Relaxed structures: amorphous Hf50Ti39La11 oxide

A learned potential made each cell by melting and quenching, and DFT then relaxed it at 0 K.

A cell of the glass, with its volume free (Hf17La4O66Ti13), relaxed in r2SCAN+rVV10:
100
Lattice="10.6571 0 0 0 10.6571 0 0 0 10.6571" pbc="T T T"
O 6.247 8.856 0.004
Hf 5.709 2.971 0.151
O 10.093 3.35 0.154
O 0.659 9.061 0.16
Hf 1.053 4.547 0.274
Ti 4.216 6.259 0.284
O 1.115 6.806 0.581
O 3.523 7.877 0.838
O 6.195 1.266 0.997
O 7.565 3.746 1.029
Hf 8.889 2.106 1.09
O 3.005 5.148 1.115
O 5.811 6.363 1.208
O 2.494 10.241 1.311
O 10.53 0.655 1.368
O 1.73 2.999 1.546
Ti 1.863 8.425 1.514
Ti 9.679 7.157 1.614
O 8.564 8.97 1.614
Hf 6.678 8.207 1.825
O 5.194 3.97 1.874
O 10.266 5.375 1.854
Hf 1.76 1.135 2.333
O 3.895 1.75 2.316
O 7.985 6.602 2.403
O 5.349 9.783 2.37
Ti 6.821 4.941 2.484
O 8.046 0.956 2.711
Hf 3.314 3.728 2.712
O 0.201 8.236 2.679
O 9.906 2.732 2.892
Hf 5.724 1.019 3.016
Hf 9.574 10.124 2.988
O 2.786 8.541 3.384
Hf 10.375 4.576 3.739
O 5.818 7.865 3.719
O 0.908 10.441 3.655
O 8.245 4.435 3.825
O 1.776 4.892 3.781
O 6.462 2.656 3.921
O 5.993 5.382 3.997
Ti 4.45 9.011 3.999
O 2.155 2.158 4.084
O 8.441 8.951 4.224
Hf 8.52 2.335 4.419
O 4.259 0.25 4.566
O 4.054 4.027 4.624
O 9.413 0.564 4.77
Ti 1.444 9.015 4.798
O 9.939 6.321 4.86
O 6.653 0.232 5.059
La 7.582 6.858 5.05
O 1.88 7.281 5.443
O 10.076 3.448 5.451
Hf 5.949 3.894 5.47
Hf 2.663 5.214 5.578
Ti 2.43 1.427 5.706
Ti 8.147 10.058 5.665
O 4.347 8.704 5.864
O 10.527 8.917 5.957
O 2.022 10.158 6.102
O 7.437 2.557 6.31
Ti 0.106 6.952 6.34
O 2.405 3.286 6.51
O 0.751 1.493 6.6
O 6.797 5.332 6.592
O 7.14 8.778 6.611
Hf 5.184 10.463 6.613
O 0.979 5.311 6.736
O 4.027 6.27 6.691
O 3.838 1.281 7.03
O 9.057 0.312 7.221
O 4.906 3.762 7.213
Hf 0.414 3.431 7.316
Ti 0.198 10.446 7.269
Ti 3.456 7.955 7.555
O 9.588 6.993 7.711
O 6.54 0.441 8.004
Ti 7.829 1.853 7.994
O 1.695 7.936 8.026
Hf 5.391 5.575 8.106
O 9.35 3.015 8.16
O 4.321 9.425 8.249
Hf 3.533 2.886 8.384
O 10.031 9.316 8.785
O 0.96 0.556 8.889
La 7.681 8.714 8.897
O 6.882 6.456 9.024
O 1.782 3.488 9.107
O 4.097 6.93 9.091
O 6.951 3.017 9.168
O 0.196 5.423 9.309
Hf 0.286 7.48 9.437
La 8.579 4.901 9.524
O 4.612 4.476 9.694
O 4.272 1.827 9.863
O 8.824 0.848 10.073
Ti 10.487 10.625 10.129
O 9.153 7.178 10.496
La 4.463 10.267 10.616

A cell of the glass, with its volume free (Hf17La4O66Ti13), relaxed in r2SCAN+rVV10:
100
Lattice="10.7092 0 0 0 10.7092 0 0 0 10.7092" pbc="T T T"
O 10.387 1.397 0.129
O 7.298 1.489 0.127
O 3.603 10.414 0.521
O 8.926 7.101 0.579
O 4.467 7.773 0.683
O 9.46 4.547 0.91
Hf 0.22 7.671 0.905
O 6.481 9.758 0.897
Hf 8.928 2.438 0.995
O 2.923 3.63 1.059
O 7.096 3.795 1.107
Ti 2.958 8.826 1.092
La 1.85 1.23 1.292
O 5.757 5.929 1.402
Hf 4.94 3.998 1.638
Hf 7.805 5.743 1.554
O 4.964 1.942 1.663
O 1.164 9.443 1.691
O 8.877 9.816 1.711
O 1.345 6.148 1.922
O 0.681 3.257 2.28
Ti 1.922 4.567 2.449
O 7.153 7.688 2.462
Ti 5.153 7.5 2.553
Ti 7.143 9.698 2.656
O 0.091 0.963 2.782
O 3.286 8.233 2.922
O 10.377 7.847 2.972
O 8.746 2.705 3.052
O 3.726 4.884 3.115
O 3.363 0.642 3.322
O 6.923 0.688 3.279
Hf 10.259 9.845 3.294
O 5.969 3.681 3.442
O 8.152 5.358 3.442
O 5.459 9.172 3.431
Hf 5.123 1.669 3.749
Hf 10.647 2.557 4.052
O 5.41 6.577 4.156
O 8.356 9.533 4.246
Ti 7.795 3.718 4.331
O 1.278 4.488 4.453
La 1.37 7.092 4.527
Hf 3.644 9.781 4.526
Ti 4.994 4.863 4.702
O 1.149 9.676 4.705
La 7.887 7.301 4.942
Ti 7.884 0.582 5.137
O 9.72 0.836 5.08
O 4.146 2.985 5.107
O 5.127 0.236 5.183
O 1.506 1.92 5.212
O 6.957 2.224 5.232
O 9.384 3.679 5.314
O 10.018 6.534 5.444
O 3.314 8.06 5.637
O 6.817 4.986 5.712
O 3.784 5.426 5.922
Ti 1.17 0.291 6.071
Hf 2.441 3.729 6.12
O 2.861 0.029 6.419
Hf 10.369 4.956 6.562
O 6.067 8.189 6.569
O 7.287 0.041 6.714
Ti 4.52 7.237 6.743
O 1.505 5.689 7.036
La 5.066 1.416 7.202
O 0.632 3.207 7.199
O 8.694 8.474 7.242
O 0.793 8.43 7.643
O 0.079 0.357 7.709
O 3.455 3.217 7.713
Ti 7.109 5.029 7.678
O 6.712 3.303 7.833
O 5.502 5.896 7.853
O 9.043 5.266 7.96
Ti 6.964 9.285 7.97
Ti 10.018 9.304 8.221
O 3.842 7.71 8.352
Hf 1.849 7.014 8.667
O 5.614 10.391 8.8
Hf 0.17 2.064 8.977
O 8.275 10.107 9.078
O 3.11 5.636 9.527
O 6.704 7.969 9.473
O 2.031 1.796 9.625
O 4.922 2.106 9.59
O 8.953 3.105 9.579
Hf 3.078 3.61 9.632
O 7.143 5.303 9.64
O 0.753 3.962 9.702
O 0.225 6.41 9.792
Hf 5.162 6.459 9.833
Hf 6.703 3.213 9.861
Ti 9.903 4.887 9.864
O 10.175 8.919 10.059
O 4.963 4.358 10.311
O 1.991 7.991 10.509
Hf 5.399 0.488 10.696
Hf 8.153 8.915 10.675

A cell of the glass, with its volume free (Hf17La4O66Ti13), relaxed in r2SCAN+rVV10:
100
Lattice="10.7492 0 0 0 10.7492 0 0 0 10.7492" pbc="T T T"
O 7.49 6.495 0.055
Ti 6.815 8.216 0.071
O 0.267 9.366 0.144
O 1.42 6.857 0.22
Hf 6.233 1.121 0.526
O 3.138 9.293 0.558
O 5.63 3.065 0.725
O 10.731 4.844 0.689
O 8.654 10.138 0.948
Hf 6.732 4.769 1.084
O 1.475 0.661 1.351
O 8.211 1.941 1.502
Ti 9.599 3.419 1.492
O 4.347 1.064 1.696
Ti 0.391 6.285 1.845
La 3.746 7.165 1.891
O 6.672 8.317 1.854
O 5.32 5.706 1.979
Ti 0.217 9.54 2.001
Ti 3.072 10.515 1.956
O 10.173 7.9 2.154
O 8.313 4.506 2.295
O 6.482 0.326 2.465
Ti 8.37 0.551 2.724
O 1.93 5.885 2.703
O 0.068 2.998 2.843
O 1.716 9.301 2.903
O 10.23 0.133 3.022
O 4.242 9.353 3.031
O 10.305 5.687 3.378
Ti 6.073 9.179 3.385
O 2.907 0.949 3.72
Hf 5.025 1.466 3.716
O 6.111 2.968 3.719
Hf 0.947 1.324 3.846
La 8.55 7.171 3.923
O 7.986 9.565 3.875
O 6.042 7.595 4.241
O 8.416 1.327 4.38
Hf 1.098 4.724 4.362
O 3.038 4.337 4.546
O 5.702 10.565 4.827
O 1.17 2.754 5.235
La 7.699 3.555 5.391
O 0.919 0.176 5.504
O 7.65 5.927 5.566
La 3.332 10.123 5.61
Hf 7.663 10.614 5.66
O 10.237 4.438 5.804
O 5.509 4.639 5.844
O 1.366 6.274 5.755
O 3.911 7.83 5.775
O 4.327 1.858 5.942
Hf 5.798 6.584 6.043
O 9.697 7.563 6.123
Hf 3.732 3.829 6.3
O 7.141 8.671 6.496
O 7.005 1.457 6.651
Ti 2.567 7.225 6.821
O 9.192 10.098 6.845
Ti 0.523 2.977 7.006
O 1.704 8.897 6.982
Hf 10.414 5.933 7.078
O 9.632 2.124 7.172
O 3.891 5.871 7.333
Hf 0.36 10.501 7.395
O 2.004 4.055 7.506
Ti 8.62 8.303 7.467
O 4.657 10.341 7.69
Hf 5.448 1.429 7.837
O 7.73 3.975 7.878
O 1.27 1.54 8.003
O 6.24 6.618 8.076
O 4.63 3.223 8.17
O 8.875 6.514 8.315
O 1.151 6.504 8.401
O 10.478 4.199 8.516
O 10.402 8.798 8.587
O 3.325 7.929 8.73
Hf 8.848 2.564 9.023
Ti 7.537 5.362 9.01
Ti 4.604 6.342 9.034
O 9.995 0.545 9.217
O 2.026 10.291 9.238
O 7.955 8.836 9.343
O 7.109 1.538 9.391
Hf 1.4 8.287 9.522
Hf 4.171 9.725 9.568
O 4.488 1.227 9.825
Hf 1.256 4.885 9.764
O 5.709 4.96 9.841
O 3.29 5.264 9.986
Hf 4.202 3.374 10.077
Ti 9.359 9.802 10.083
Hf 1.119 1.283 10.153
O 2.161 3.019 10.282
O 8.215 4.085 10.34
O 5.078 7.697 10.34
O 5.913 10.005 10.566
O 10.262 2.447 10.656

A cell of the glass, with its volume free (Hf17La4O68Ti14), relaxed in r2SCAN+rVV10:
103
Lattice="10.8191 0 0 0 10.8191 0 0 0 10.8191" pbc="T T T"
Hf 10.194 5.543 0.065
O 4.736 1.95 0.211
O 0.398 9.134 0.216
O 9.154 7.27 0.333
Hf 8.117 0.536 0.368
La 4.068 4.202 0.377
O 8.081 2.659 0.633
O 8.641 9.513 0.771
O 5.954 5.45 0.881
Hf 4.527 0.066 1.072
O 2.548 10.189 1.142
O 10.531 3.838 1.269
Ti 0.714 10.661 1.275
O 9.898 1.1 1.365
La 2.099 7.769 1.417
O 2.347 2.996 1.572
O 6.527 0.216 1.691
O 0.008 6.442 1.924
O 7.402 7.223 1.913
O 4.645 8.967 2.13
Ti 9.222 2.772 2.177
Hf 9.293 8.197 2.219
O 3.309 5.745 2.276
Ti 6.775 5.599 2.499
O 4.112 1.195 2.678
O 8.414 4.677 2.712
O 0.215 9.393 2.715
O 1.372 0.907 2.835
Ti 2.748 2.105 3.228
O 8.192 1.686 3.389
O 5.598 4.226 3.36
O 8.184 9.467 3.493
O 5.567 6.669 3.554
Hf 6.922 0.132 3.742
Hf 10.276 5.338 3.657
Ti 4.579 8.276 3.748
O 2.603 8.507 3.7
O 10.254 3.193 3.782
Ti 4.044 5.379 3.822
O 9.3 7.049 3.964
Hf 1.385 10.322 4.365
O 3.456 3.645 4.532
O 1.253 5.87 4.494
O 5.429 9.579 4.73
O 5.536 1.283 4.873
O 10.542 0.32 5.048
O 2.733 1.115 4.989
O 3.743 6.765 5.067
Hf 9.356 1.935 5.213
Hf 5.682 3.232 5.165
Ti 1.976 7.316 5.25
O 7.657 3.413 5.407
O 0.592 8.65 5.406
La 9.084 8.851 5.588
O 7.999 0.456 5.683
O 9.679 5.072 5.773
O 2.702 9.656 6
Hf 4.353 0.042 6.077
O 5.854 5.105 6.137
Ti 7.887 5.209 6.18
O 7.521 7.053 6.283
O 0.042 2.727 6.415
La 2.39 3.008 6.77
O 4.85 2.992 7.072
O 1.909 7.33 7.143
Ti 1.243 9.263 7.307
O 7.531 9.383 7.298
O 5.781 0.512 7.509
Ti 10.144 3.993 7.473
O 3.392 0.968 7.655
O 8.692 2.312 7.717
O 0.939 4.734 7.694
Ti 6.699 7.856 7.721
O 4.912 8.617 7.676
O 0.975 0.304 7.751
Hf 7.766 0.497 7.804
O 10.358 8.876 7.788
Ti 5.25 4.843 7.902
O 8.249 4.753 7.854
O 3.509 5.002 8.221
Hf 1.914 6.2 8.82
O 5.969 6.293 8.79
O 2.309 9.357 8.857
Hf 4.904 1.726 8.966
Ti 2.151 0.426 9.066
O 8.018 7.741 9.057
O 5.862 3.679 9.285
O 2.672 2.503 9.406
Ti 4.238 8.722 9.351
O 8.934 10.65 9.381
Hf 7.955 3.358 9.516
O 10.16 3.655 9.498
O 0.129 6.852 9.504
O 6.961 1.373 9.56
Hf 9.7 8.734 9.739
O 4.2 10.648 9.825
O 3.213 7.251 10.054
O 8.226 5.149 10.427
O 5.709 8.493 10.369
O 0.972 0.942 10.474
O 1.603 4.927 10.491
Hf 7.079 6.926 10.683
Hf 1.062 2.951 10.782

A cell of the glass, with its volume free (Hf17La4O66Ti13), relaxed in r2SCAN+rVV10:
100
Lattice="10.8018 0 0 0 10.8018 0 0 0 10.8018" pbc="T T T"
O 3.905 1.67 0.634
Ti 5.491 4.557 0.616
O 6.909 5.662 0.64
Ti 6.755 9.412 0.658
O 9.755 1.58 0.777
Hf 0.097 3.429 0.792
O 6.074 0.317 0.916
O 6.659 2.915 1.142
Ti 8.727 5.659 1.103
O 2.593 10.034 1.144
O 10.711 5.416 1.178
O 0.943 7.804 1.175
O 1.325 1.745 1.303
O 3.444 7.033 1.434
Ti 4.236 0.042 1.463
O 2.043 4.167 1.463
O 5.036 8.943 1.532
Hf 9.848 8.538 1.592
Hf 1.684 6.028 2.047
O 7.883 9.239 1.996
O 4.518 4.013 2.125
Hf 2.924 2.518 2.356
O 8.421 4.447 2.503
O 9.072 6.925 2.487
Hf 10.691 1.045 2.718
Ti 7.611 2.884 2.701
O 10.379 9.913 2.868
O 4.012 0.713 3.044
O 10.71 3.143 3.05
O 8.601 1.419 3.212
O 5.767 6.178 3.165
Hf 4.511 7.737 3.156
O 3.197 6.253 3.724
O 1.645 0.995 3.758
O 0.836 5.567 3.869
O 6.454 3.142 4.103
O 3.297 3.221 4.236
Hf 4.869 4.644 4.168
La 7.498 10.441 4.425
La 7.859 6.64 4.496
O 5.977 8.357 4.516
O 3.36 8.813 4.528
Ti 10.726 4.126 4.604
Hf 2.883 0.039 4.994
O 9 4.499 5.099
O 5.015 10.772 5.201
O 8.623 8.696 5.261
Hf 2.059 6.599 5.453
O 0.423 7.665 5.468
O 9.882 0.242 5.601
O 0.889 2.895 5.593
O 6.307 5.206 5.607
O 3.67 5.031 5.866
Ti 2.591 3.357 6.04
Hf 7.381 3.492 6.098
O 7.406 1.36 6.236
Hf 4.936 8.716 6.248
O 1.456 9.993 6.317
O 3.227 1.582 6.401
Hf 10.234 9.072 6.412
O 1.205 5.131 6.51
O 5.498 3.013 6.825
Hf 5.305 1.012 6.929
O 3.155 7.627 6.911
Ti 9.27 1.08 7.041
O 9.151 2.966 7.133
O 6.393 9.942 7.141
O 3.818 10.092 7.302
O 5.971 7.459 7.458
O 8.9 7.652 7.756
Ti 2.281 9.181 7.785
La 5.008 5.179 7.867
O 8.953 10.217 7.908
O 2.781 3.703 7.98
O 7.361 4.514 8.05
O 0.525 8.446 8.203
Ti 1.146 4.688 8.399
O 10.047 5.13 8.355
Hf 7.323 8.74 8.393
O 10.571 1.252 8.476
Ti 8.761 3.774 8.806
O 4.99 1.007 8.931
Hf 10.246 6.99 9.09
O 8.002 1.93 9.326
O 1.364 6.147 9.308
O 1.913 10.38 9.272
La 2.585 1.752 9.353
O 3.025 8.246 9.742
O 0.873 3.386 9.75
Hf 9.506 0.452 9.911
O 5.345 3.543 9.876
O 6.084 8.239 10.084
O 7.764 10.094 10.056
O 4.532 5.846 10.212
Hf 6.23 1.79 10.266
O 9.085 4.14 10.634
O 9.102 7.297 10.692
Ti 4.368 7.539 10.705
Ti 1.654 9.192 10.734
O 10.558 9.707 10.751

A cell of the glass, with its volume free (Hf17La2O65Ti14), relaxed in r2SCAN+rVV10:
98
Lattice="10.6246 0 0 0 10.6246 0 0 0 10.6246" pbc="T T T"
O 9.428 3.907 0.249
O 6.963 3.43 0.26
O 2.695 6.339 0.372
Hf 3.679 8.446 0.519
O 8.337 8.611 0.468
O 7.245 0.599 0.737
O 7.67 6.101 0.741
Ti 8.214 2.168 0.827
O 5.745 8.721 0.9
O 5.186 6.192 0.986
O 4.482 1.643 1.069
O 10.613 6.738 1.199
O 3.856 4.081 1.416
O 0.896 3.208 1.595
Hf 5.542 10.531 1.761
Hf 8.934 7.49 2.039
O 3.624 10.008 2.022
Ti 10.043 3.985 2.307
Ti 6.452 5.724 2.332
O 9.04 2.37 2.411
Hf 3.283 5.765 2.438
O 3.276 7.723 2.425
Ti 4.772 2.835 2.466
O 6.318 3.879 2.806
O 8.58 5.341 2.784
O 7.053 7.327 3.03
O 5.969 1.413 3.13
O 9.574 8.944 3.192
O 1.841 5.163 3.597
O 4.916 5.671 3.631
O 6.029 9.561 3.614
Hf 3.087 9.199 3.884
O 1.255 10.048 3.961
O 4.054 2.997 4.144
O 10.203 3.904 4.081
La 10.332 1.313 4.473
O 10.061 6.64 4.45
O 1.697 7.73 4.532
Ti 0.026 8.625 4.649
Ti 8.757 5.145 4.703
O 4.069 0.17 4.802
Ti 6.11 0.467 4.755
Hf 5.853 4.058 4.927
Hf 6.324 7.944 4.943
O 7.948 0.524 4.999
Ti 1.141 5.962 5.03
O 7.826 3.613 5.065
O 6.959 5.902 5.118
O 4.308 7.969 5.184
O 10.111 10.034 5.776
O 5.721 2.092 5.913
O 8.161 8.311 5.864
Hf 3.438 1.726 5.957
O 1.621 1.121 6.23
O 0.463 4.606 6.324
O 2.48 6.07 6.335
O 6.195 9.881 6.337
O 9.535 2.087 6.507
Ti 8.29 9.996 6.458
O 8.864 5.547 6.712
O 0.256 7.809 6.68
O 3.259 3.466 6.832
O 5.832 4.436 6.934
O 5.923 7.195 7.021
Ti 9.595 3.64 7.187
Hf 3.872 7.269 7.154
Ti 7.044 5.769 7.38
O 3.34 9.15 7.48
Hf 1.959 4.536 7.781
La 1.005 10.046 7.838
O 4.265 1.125 7.859
Hf 6.141 2.545 7.902
Ti 9.994 6.969 7.981
O 9.23 10.318 8.06
O 7.92 3.713 8.316
Hf 5.186 9.847 8.282
O 0.214 3.402 8.506
O 3.464 5.745 8.504
O 6.821 0.84 8.665
O 0.688 5.994 8.877
O 8.223 6.467 8.854
O 6.982 8.991 8.868
O 4.926 3.144 9.349
O 6.121 5.536 9.297
O 4.695 7.913 9.282
O 10.272 8.207 9.264
O 1.68 1.05 9.722
O 2.461 3.564 9.746
Hf 3.616 1.63 9.831
Hf 8.276 10.236 9.808
Ti 7.921 4.723 10.06
Hf 4.243 4.946 10.126
O 4.359 10.359 10.08
Hf 6.606 7.47 10.156
Hf 0.6 2.643 10.303
O 1.903 8.74 10.263
O 9.512 1.315 10.38
Ti 0.978 7.166 10.37
